Relaxed structures from a DFT study of a regular Ga-O bond near the interface of amorphous Al2O3 on amorphous In3GaZn2O8

They can include metastable forms and reference structures, such as a clean host or a free molecule. Learned potentials proposed many of the starting structures, and made any amorphous part.

A reaction's end (Al52Ga10H2In30O159Zn20), relaxed in HSE06:
273
Lattice="11 0 0 0 11 0 0 0 26.1985" pbc="T T T"
O 7.545 9.468 0.24
O 0.334 10.061 0.201
In 8.252 3.527 0.39
O 5.538 7.186 0.61
In 2.589 3.749 0.654
Zn 6.936 0.229 0.794
Zn 3.603 0.338 0.767
O 9.253 5.169 1.021
Ga 5.748 5.303 1.041
O 6 3.195 1.133
In 3.47 7.465 1.091
O 1.318 7.713 1.132
In 9.391 9.092 1.067
O 3.877 5.221 1.414
In 0.11 6.01 1.405
Zn 0.064 2.408 1.608
O 9.192 2.26 1.704
O 3.276 9.67 1.743
O 3.307 2.029 1.921
Zn 1.338 9.712 1.947
O 1.061 3.966 2.266
O 5.87 0.129 2.425
O 9.475 7.491 2.39
O 0.874 0.79 2.574
O 8.87 10.497 2.572
O 6.542 5.668 2.744
Zn 8.482 5.726 2.721
In 5.371 2.127 2.766
O 3.917 7.26 3.146
Zn 4.129 5.164 3.419
Ga 10.335 0.08 3.503
Ga 2.358 1.53 3.482
Zn 8.883 2.703 3.537
O 0.579 6.491 3.599
O 0.263 9.435 3.635
In 4.261 9.431 3.579
O 7.17 1.955 3.952
O 9.452 4.486 4.018
Ga 10.217 7.729 4.098
In 7.263 10.696 4.145
O 4.745 3.499 4.174
O 6.14 8.928 4.191
O 3.524 0.328 4.293
In 0.657 4.424 4.304
Zn 2.321 7.087 4.291
O 10.044 1.472 4.615
In 6.437 6.898 4.568
O 2.672 5.252 4.83
O 1.775 2.566 4.895
O 8.55 7.131 4.978
O 2.936 8.684 5.231
Zn 1.185 9.485 5.395
In 6.309 2.879 5.616
O 8.828 10.167 5.578
O 6.869 4.99 5.669
O 10.841 8.091 5.884
Zn 4.338 0.49 6.044
O 6.357 0.489 5.994
In 8.969 4.974 6.048
In 3.104 3.877 6.234
O 5.16 6.92 6.237
O 0.118 4.851 6.28
In 9.151 1.039 6.48
Zn 1.157 1.589 6.542
O 4.508 2.379 6.601
O 8.115 2.944 6.745
In 8.884 8.396 6.806
O 1.155 10.652 6.884
Zn 0.372 6.569 7.062
In 3.888 8.23 7.108
Zn 5.865 5.467 7.295
O 10.584 2.043 7.497
O 9.349 6.414 7.63
O 4.333 10.258 7.594
O 2.121 2.815 7.78
O 1.772 7.751 7.873
O 7.181 8.714 7.928
In 6.461 10.738 7.995
O 4.165 4.704 8.051
Ga 0.928 9.463 8.238
O 8.376 0.534 8.394
In 4.015 2.508 8.69
In 7.811 2.79 8.841
O 10.182 9.147 8.816
O 5.979 1.723 8.908
O 6.819 4.838 8.91
In 0.344 3.008 9.117
Zn 8.638 5.605 9.247
O 4.395 7.958 9.184
O 9.442 3.87 9.731
Zn 2.217 7.503 9.827
In 6.555 8.089 9.813
O 1.85 9.619 9.839
In 3.986 10.043 9.838
O 3.332 1.01 9.966
In 4.756 5.255 10.007
O 6.09 10.108 10.146
In 9.304 0.108 10.187
O 10.953 1.275 10.326
O 1.71 3.843 10.412
O 8.473 7.19 10.429
Ga 10.105 8.078 10.37
Zn 1.605 0.439 10.658
O 4.543 3.296 10.681
O 0.471 6.934 10.675
O 8.025 1.727 10.833
Zn 5.974 1.686 10.866
O 3.155 6.335 11.053
O 5.969 6.505 11.137
Ga 2.908 2.942 11.543
O 9.812 9.532 11.549
In 1.318 5.385 11.908
In 9.142 3.011 11.96
O 3.717 9.521 12.01
Zn 7.798 6.444 12.203
O 2.11 1.427 12.328
In 4.454 7.458 12.306
O 10.786 3.995 12.539
O 5.629 1.153 12.594
O 7.904 4.579 12.728
Zn 5.57 10.302 12.718
O 6.193 8.51 12.788
O 2.845 4.213 12.852
O 9.971 1.425 13.326
Ga 9.897 8.973 13.333
H 3.205 1.283 13.522
O 8.657 7.603 13.546
Ga 0.773 1.457 13.6
In 2.454 9.411 13.661
O 0.594 8.375 13.772
O 3.388 7.511 14.019
O 0.834 5.688 14.052
O 3.782 1.237 14.323
Ga 5.786 1.857 14.286
O 5.545 3.742 14.273
Al 7.285 4.132 14.31
Al 10.976 4.202 14.269
Zn 3.757 4.375 14.449
O 7.644 2.391 14.504
O 1.294 10.937 14.521
In 7.107 8.581 14.641
O 0.989 2.857 14.78
O 9.391 9.945 14.845
O 6.348 10.535 14.754
Al 0.707 7.097 15.006
H 3.246 1.317 15.127
In 9.112 1.105 15.252
O 9.583 4.41 15.344
O 7.264 5.586 15.422
O 3.014 9.357 15.729
O 4.041 5.766 15.929
O 10.161 7.264 15.902
Al 3.619 7.619 15.865
Al 8.946 5.951 16.024
O 5.616 7.672 15.963
O 5.434 1.615 16.178
O 1.907 6.874 16.243
Al 1.776 10.503 16.24
O 3.054 3.518 16.326
Al 9.726 8.982 16.332
Al 6.221 0.065 16.417
Al 5.746 5.867 16.453
Al 1.246 2.627 16.578
O 8.046 8.483 16.643
O 10.423 2.047 16.719
Al 2.394 5.194 16.728
O 2.145 1.121 16.799
O 7.923 0.349 16.872
O 0.266 9.731 16.94
O 0.702 4.336 17.043
Al 4.587 2.897 17.052
Al 9.79 3.645 17.268
O 5.718 4.233 17.32
O 5.493 9.831 17.436
Al 6.518 8.272 17.526
O 8.893 5.226 17.647
O 8.056 2.92 17.784
O 3.834 7.757 17.874
O 6.614 6.445 17.995
Al 7.277 4.473 18.146
O 2.58 10.273 18.229
Al 7.929 1.283 18.367
Al 4.065 9.405 18.359
O 4.17 2.077 18.529
O 2.555 5.313 18.476
Al 2.555 1.126 18.72
O 1.43 2.563 18.714
Al 0.821 9.641 18.677
Al 2.684 6.977 18.961
O 10.232 3.534 19.125
Al 1.083 4.389 19.057
O 6.46 0.659 19.161
O 1.314 8.03 19.171
O 6.812 8.57 19.276
O 10.137 9.129 19.276
O 9.318 0.94 19.399
O 0.773 0.234 19.537
Al 10.878 1.885 19.492
O 0.052 5.796 19.453
Al 7.204 6.842 19.718
O 7.481 4.766 19.895
Al 9.434 5.072 19.897
Al 10.645 7.473 19.914
Al 5.058 1.578 20.003
O 8.916 6.84 20.036
O 4.51 9.391 20.145
Al 6.359 10.034 20.29
Al 9.464 10.397 20.264
O 3.318 0.896 20.429
O 3.418 6.814 20.554
O 1.832 4.321 20.881
O 5.919 6.428 20.892
O 5.897 2.868 20.991
O 7.953 10.254 21.065
O 0.45 1.936 21.233
Al 6.127 4.67 21.329
Al 4.81 7.802 21.3
Al 0.946 0.224 21.44
O 5.552 0.402 21.386
O 2.049 9.841 21.544
Al 3.767 10.495 21.489
O 9.82 4.662 21.595
Al 2.923 5.515 21.628
O 0.119 7.47 21.627
O 10.399 10.448 21.731
O 6.141 8.834 21.971
Al 1.355 3.123 22.077
O 4.34 4.605 22.217
Al 6.5 1.709 22.314
Al 1.672 8.177 22.383
Al 0.076 5.781 22.49
O 3.598 8.3 22.583
Al 7.531 9.614 22.648
O 8.157 2.322 22.693
O 7.164 4.876 22.839
O 1.853 6.32 22.778
O 2.738 2.446 23.016
Al 8.816 4.141 22.965
O 0.602 4.064 23.317
O 3.956 10.939 23.29
O 0.997 0.448 23.42
Al 10.428 10.021 23.417
Al 4.126 3.421 23.517
O 8.952 8.928 23.456
O 7.001 0.11 23.557
O 5.565 2.402 23.694
O 9.77 5.906 23.73
Al 2.627 0.883 23.872
O 0.719 8.83 23.856
O 4.977 6.46 24.09
Al 6.522 5.781 24.236
Al 4.107 7.923 24.21
Al 8.546 1.544 24.257
Al 5.388 10.819 24.334
Al 9.212 7.401 24.392
O 9.815 0.336 24.556
O 9.332 3.377 24.598
O 7.52 7.14 24.827
O 5.346 9.118 24.812
Al 0.07 3.829 24.956
Al 0.516 0.595 25.346
O 3.997 3.393 25.302
O 2.782 8.049 25.344
O 2.333 0.608 25.545
O 7.45 1.8 25.641
Al 5.671 2.58 25.589
O 6.586 4.646 25.592
Al 0.983 8.411 25.613
O 5.176 0.765 25.826
O 0.437 2.312 25.848
O 10.227 7.777 25.776
Al 6.508 8.224 25.81
O 1.017 4.92 25.969

A reaction's end (Al52Ga10H2In30O159Zn20), relaxed in HSE06:
273
Lattice="11 0 0 0 11 0 0 0 26.1985" pbc="T T T"
O 7.54 9.465 0.247
O 0.333 10.056 0.205
In 8.235 3.527 0.406
O 5.526 7.178 0.612
In 2.587 3.733 0.674
Zn 6.948 0.235 0.791
Zn 3.611 0.33 0.786
O 9.264 5.16 1.013
Ga 5.74 5.298 1.047
O 5.999 3.193 1.137
In 3.462 7.455 1.094
O 1.315 7.709 1.137
In 9.393 9.091 1.065
O 3.873 5.209 1.423
In 0.116 6.002 1.419
Zn 0.06 2.39 1.62
O 9.187 2.253 1.697
O 3.283 9.655 1.745
O 3.313 2.021 1.936
Zn 1.346 9.72 1.944
O 1.071 3.934 2.283
O 5.869 0.131 2.413
O 9.489 7.483 2.38
O 8.877 10.506 2.546
O 0.875 0.775 2.575
O 6.561 5.657 2.733
Zn 8.498 5.722 2.714
In 5.372 2.128 2.772
O 3.922 7.24 3.144
Zn 4.123 5.155 3.43
Ga 10.33 0.064 3.512
Ga 2.35 1.522 3.489
Zn 8.891 2.713 3.527
O 0.59 6.468 3.596
O 0.267 9.424 3.623
In 4.266 9.413 3.583
O 7.183 1.967 3.933
O 9.476 4.488 4.009
Ga 10.239 7.719 4.081
In 7.266 10.687 4.095
O 4.755 3.5 4.183
O 6.154 8.907 4.16
O 3.502 0.303 4.288
In 0.676 4.396 4.319
Zn 2.327 7.066 4.288
In 6.45 6.881 4.545
O 10.076 1.492 4.59
O 2.672 5.237 4.849
O 1.798 2.552 4.919
O 8.57 7.119 4.952
O 2.94 8.664 5.214
Zn 1.204 9.488 5.37
O 8.862 10.168 5.496
In 6.326 2.87 5.608
O 6.898 4.981 5.66
O 6.328 0.463 5.899
O 10.868 8.085 5.869
Zn 4.31 0.497 6.032
In 8.989 4.982 6.034
O 5.145 6.875 6.184
In 3.139 3.88 6.264
O 0.131 4.828 6.293
In 9.2 1.043 6.439
Zn 1.205 1.582 6.579
O 4.535 2.372 6.611
O 8.152 2.932 6.717
In 8.908 8.4 6.747
O 1.192 10.64 6.869
Zn 0.393 6.559 7.051
In 3.905 8.191 7.076
Zn 5.896 5.474 7.285
O 10.616 1.991 7.539
O 4.351 10.212 7.538
O 9.388 6.437 7.602
O 2.176 2.803 7.81
O 7.179 8.624 7.837
In 6.495 10.662 7.838
O 1.805 7.732 7.86
O 4.209 4.716 8.047
Ga 0.992 9.452 8.222
O 8.418 0.371 8.256
In 4.104 2.504 8.729
O 6.071 1.694 8.797
In 7.841 2.847 8.802
O 10.243 9.169 8.824
O 6.872 4.867 8.889
In 0.406 3.039 9.108
Zn 8.696 5.634 9.223
O 4.451 7.928 9.155
O 9.5 3.909 9.684
Zn 2.223 7.501 9.82
In 6.604 8.065 9.763
O 1.898 9.6 9.829
In 4.028 9.988 9.793
O 3.446 0.946 9.928
In 9.509 0.074 9.979
In 4.764 5.282 10.018
O 6.143 10.106 9.993
O 0.095 1.281 10.301
O 1.736 3.932 10.398
O 8.505 7.208 10.41
Ga 10.133 8.098 10.386
Zn 6.299 1.082 10.606
O 8.238 1.67 10.623
Zn 1.741 0.457 10.681
O 4.516 3.343 10.668
O 0.485 6.941 10.656
O 3.176 6.389 11.07
O 5.997 6.536 11.134
O 9.858 9.56 11.528
Ga 2.915 3.044 11.554
In 9.198 2.986 11.853
In 1.323 5.435 11.909
O 3.708 9.589 12.034
Zn 7.816 6.411 12.169
O 2.162 1.51 12.331
In 4.464 7.509 12.315
O 6.143 1.018 12.409
O 10.834 3.976 12.456
O 7.957 4.534 12.655
O 6.147 8.572 12.812
O 2.848 4.285 12.889
Zn 5.397 10.378 13.011
O 9.982 1.479 13.334
Ga 9.87 9.013 13.309
H 3.444 1.369 13.525
O 8.649 7.617 13.508
Ga 0.807 1.516 13.584
In 2.435 9.454 13.683
Ga 5.86 2.081 13.817
O 0.572 8.433 13.784
O 0.741 5.73 14.011
O 3.37 7.547 14.031
O 4.188 1.17 14.124
O 5.637 3.886 14.121
Al 10.896 4.228 14.182
Al 7.473 4.196 14.33
Zn 3.83 4.469 14.436
O 1.327 0.016 14.537
O 7.568 2.408 14.578
In 7.088 8.53 14.64
O 0.93 2.928 14.764
O 9.373 9.966 14.845
O 6.312 10.456 14.823
Al 0.675 7.128 14.982
O 9.395 4.478 15.092
In 9.066 1.108 15.226
O 7.223 5.675 15.404
H 4.454 1.298 15.504
O 2.987 9.388 15.76
O 4.011 5.775 15.944
O 10.138 7.279 15.894
Al 3.587 7.642 15.88
Al 8.922 5.972 15.985
O 5.579 7.685 15.999
O 1.868 6.875 16.221
O 5.111 1.51 16.279
O 2.98 3.542 16.345
Al 9.713 8.996 16.329
Al 1.763 10.565 16.258
Al 6.167 0.058 16.432
Al 5.722 5.885 16.449
Al 1.178 2.655 16.529
O 10.344 2.089 16.685
Al 2.324 5.207 16.73
O 8.033 8.497 16.659
O 7.839 0.416 16.878
O 2.016 1.16 16.923
O 0.246 9.752 16.949
Al 4.46 2.95 17.149
O 0.611 4.331 17.067
O 5.694 4.215 17.284
Al 9.738 3.602 17.406
Al 6.502 8.281 17.539
O 5.469 9.829 17.479
O 8.86 5.191 17.572
O 8.001 2.921 17.859
O 3.787 7.761 17.888
O 6.593 6.426 18.008
Al 7.239 4.495 18.15
O 2.556 10.289 18.27
Al 7.877 1.279 18.41
Al 4.031 9.408 18.381
O 2.503 5.322 18.48
O 4.088 2.165 18.642
Al 0.8 9.652 18.69
Al 2.473 1.15 18.788
O 1.368 2.599 18.844
Al 2.654 6.98 18.984
Al 1.057 4.395 19.107
O 6.399 0.665 19.185
O 10.155 3.528 19.204
O 1.28 8.028 19.179
O 6.787 8.561 19.293
O 10.117 9.132 19.299
O 9.286 0.936 19.421
O 0.004 5.787 19.47
O 0.741 0.243 19.584
Al 10.837 1.894 19.586
Al 7.177 6.839 19.737
O 7.463 4.779 19.905
Al 10.623 7.473 19.931
Al 9.399 5.075 19.972
Al 5.007 1.583 20.059
O 8.889 6.841 20.062
O 4.485 9.383 20.167
Al 6.325 10.032 20.308
Al 9.446 10.394 20.289
O 3.273 0.881 20.487
O 3.391 6.81 20.574
O 1.796 4.348 20.93
O 5.89 6.419 20.905
O 5.886 2.865 21.023
O 7.926 10.256 21.074
O 0.406 1.933 21.313
Al 4.792 7.799 21.311
O 5.526 0.396 21.416
Al 6.103 4.666 21.354
Al 0.928 0.219 21.487
Al 3.734 10.465 21.526
O 9.809 4.658 21.644
O 0.107 7.449 21.643
O 2.013 9.822 21.563
Al 2.907 5.526 21.669
O 10.372 10.449 21.763
O 6.128 8.824 21.98
Al 1.34 3.128 22.116
O 4.322 4.601 22.236
Al 6.492 1.698 22.339
Al 1.65 8.175 22.403
Al 0.073 5.777 22.532
O 3.589 8.318 22.59
O 8.146 2.322 22.715
Al 7.513 9.61 22.66
O 1.848 6.336 22.823
O 7.149 4.879 22.854
O 2.726 2.447 23.041
Al 8.797 4.14 23.002
O 3.937 10.929 23.317
O 0.603 4.079 23.356
Al 10.403 10.01 23.446
O 0.996 0.435 23.451
Al 4.116 3.418 23.537
O 8.93 8.921 23.471
O 6.986 0.105 23.567
O 5.553 2.398 23.71
O 9.757 5.9 23.762
Al 2.623 0.888 23.903
O 0.697 8.823 23.869
O 4.959 6.461 24.084
Al 6.503 5.785 24.248
Al 4.098 7.928 24.217
Al 8.55 1.551 24.277
Al 5.377 10.815 24.348
Al 9.195 7.397 24.411
O 9.805 0.332 24.578
O 9.326 3.371 24.618
O 7.504 7.138 24.842
O 5.339 9.115 24.823
Al 0.06 3.833 24.989
O 3.99 3.389 25.319
O 2.773 8.052 25.348
Al 0.513 0.592 25.363
O 2.329 0.618 25.576
O 7.442 1.797 25.649
Al 5.663 2.575 25.599
O 6.575 4.645 25.596
Al 0.976 8.406 25.623
O 5.17 0.763 25.836
O 10.219 7.778 25.783
Al 6.498 8.225 25.825
O 0.43 2.309 25.859
O 1.021 4.917 25.994
